Relaxed crystal structures

Na2Ba(CO3)2 (R-3), relaxed in r2SCAN+rVV10:
{"group": "R-3", "cell": {"a": 5.106, "c": 19.777}, "sites": [["Na", "6c", 0, 0, 0.1783], ["Ba", "3a", 0, 0, 0], ["C", "6c", 0, 0, 0.428], ["O", "18f", 0.0107, 0.2578, 0.5723]]}

NaC6 (P63/mmc), relaxed in r2SCAN+rVV10:
{"group": "P6_3/mmc", "cell": {"a": 4.306, "c": 9.027}, "sites": [["Na", "2d", "1/3", "2/3", 0.75], ["C", "12i", 0.3332, 0, 0]]}

NaC6 (P63/mmc), relaxed in r2SCAN:
{"group": "P6_3/mmc", "cell": {"a": 4.308, "c": 9.114}, "sites": [["Na", "2d", "1/3", "2/3", 0.75], ["C", "12i", 0.3332, 0, 0]]}

NaC8 (P6/mmm), relaxed in r2SCAN+rVV10:
{"group": "P6/mmm", "cell": {"a": 4.961, "c": 4.419}, "sites": [["Na", "1b", 0, 0, 0.5], ["C", "6l", 0.1674, 0.3348, 0], ["C", "2c", "1/3", "2/3", 0]]}

NaC6 (P6/mmm), relaxed in r2SCAN+rVV10:
{"group": "P6/mmm", "cell": {"a": 4.306, "c": 4.517}, "sites": [["Na", "1b", 0, 0, 0.5], ["C", "6j", 0.3336, 0, 0]]}

NaC10 (Cmmm), relaxed in r2SCAN+rVV10:
{"group": "Cmmm", "cell": {"a": 4.29, "b": 12.373, "c": 4.429}, "sites": [["Na", "2d", 0, 0, 0.5], ["C", "4g", 0.3341, 0, 0], ["C", "8p", 0.3332, 0.2005, 0], ["C", "8p", 0.3329, 0.3993, 0]]}

NaC9 (Cmmm), relaxed in r2SCAN+rVV10:
{"group": "Cmmm", "cell": {"a": 7.441, "b": 12.868, "c": 4.465}, "sites": [["Na", "4h", 0.2151, 0, 0.5], ["C", "4i", 0, 0.0563, 0], ["C", "4i", 0, 0.2775, 0], ["C", "4i", 0, 0.3881, 0], ["C", "8p", 0.3344, 0.0563, 0], ["C", "8p", 0.1672, 0.112, 0], ["C", "8p", 0.1668, 0.2227, 0]]}

NaC9 (Cmmm), relaxed in r2SCAN+rVV10:
{"group": "Cmmm", "cell": {"a": 4.294, "b": 22.29, "c": 4.434}, "sites": [["Na", "4j", 0, 0.1124, 0.5], ["C", "4g", 0.3345, 0, 0], ["C", "8p", 0.334, 0.1112, 0], ["C", "8p", 0.3333, 0.2225, 0], ["C", "8p", 0.3327, 0.3328, 0], ["C", "8p", 0.3329, 0.4447, 0]]}

NaC7 (P2/m), relaxed in r2SCAN+rVV10:
{"group": "P2/m", "cell": {"a": 6.578, "b": 4.488, "c": 6.573, "beta": 120.1}, "sites": [["Na", "2n", 0.1699, 0.5, 0.8956], ["C", "2m", 0.0964, 0, 0.1204], ["C", "2m", 0.3816, 0, 0.9762], ["C", "2m", 0.6655, 0, 0.8318], ["C", "2m", 0.9512, 0, 0.6889], ["C", "2m", 0.2391, 0, 0.5474], ["C", "2m", 0.524, 0, 0.4055], ["C", "2m", 0.8092, 0, 0.2634]]}

NaC7 (Cmmm), relaxed in r2SCAN+rVV10:
{"group": "Cmmm", "cell": {"a": 4.297, "b": 17.365, "c": 4.628}, "sites": [["Na", "4j", 0, 0.4018, 0.5], ["C", "4g", 0.3328, 0, 0], ["C", "8p", 0.3321, 0.1435, 0], ["C", "8p", 0.333, 0.2853, 0], ["C", "8p", 0.3337, 0.4283, 0]]}

NaC9 (Cmmm), relaxed in r2SCAN+rVV10:
{"group": "Cmmm", "cell": {"a": 4.289, "b": 22.272, "c": 4.622}, "sites": [["Na", "4j", 0, 0.4227, 0.5], ["C", "4g", 0.3335, 0, 0], ["C", "8p", 0.333, 0.1118, 0], ["C", "8p", 0.3328, 0.2225, 0], ["C", "8p", 0.3339, 0.3326, 0], ["C", "8p", 0.3345, 0.4441, 0]]}

NaC8 (P2/m), relaxed in r2SCAN+rVV10:
{"group": "P2/m", "cell": {"a": 4.959, "b": 4.567, "c": 9.92, "beta": 120.04}, "sites": [["Na", "2n", 0.0215, 0.5, 0.1777], ["C", "2m", 0.3353, 0, 0.2098], ["C", "2m", 0.3337, 0, 0.4591], ["C", "2m", 0.3322, 0, 0.7069], ["C", "2m", 0.3337, 0, 0.9582], ["C", "2m", 0.8331, 0, 0.2097], ["C", "2m", 0.8335, 0, 0.4584], ["C", "2m", 0.8316, 0, 0.7065], ["C", "2m", 0.8324, 0, 0.9581]]}
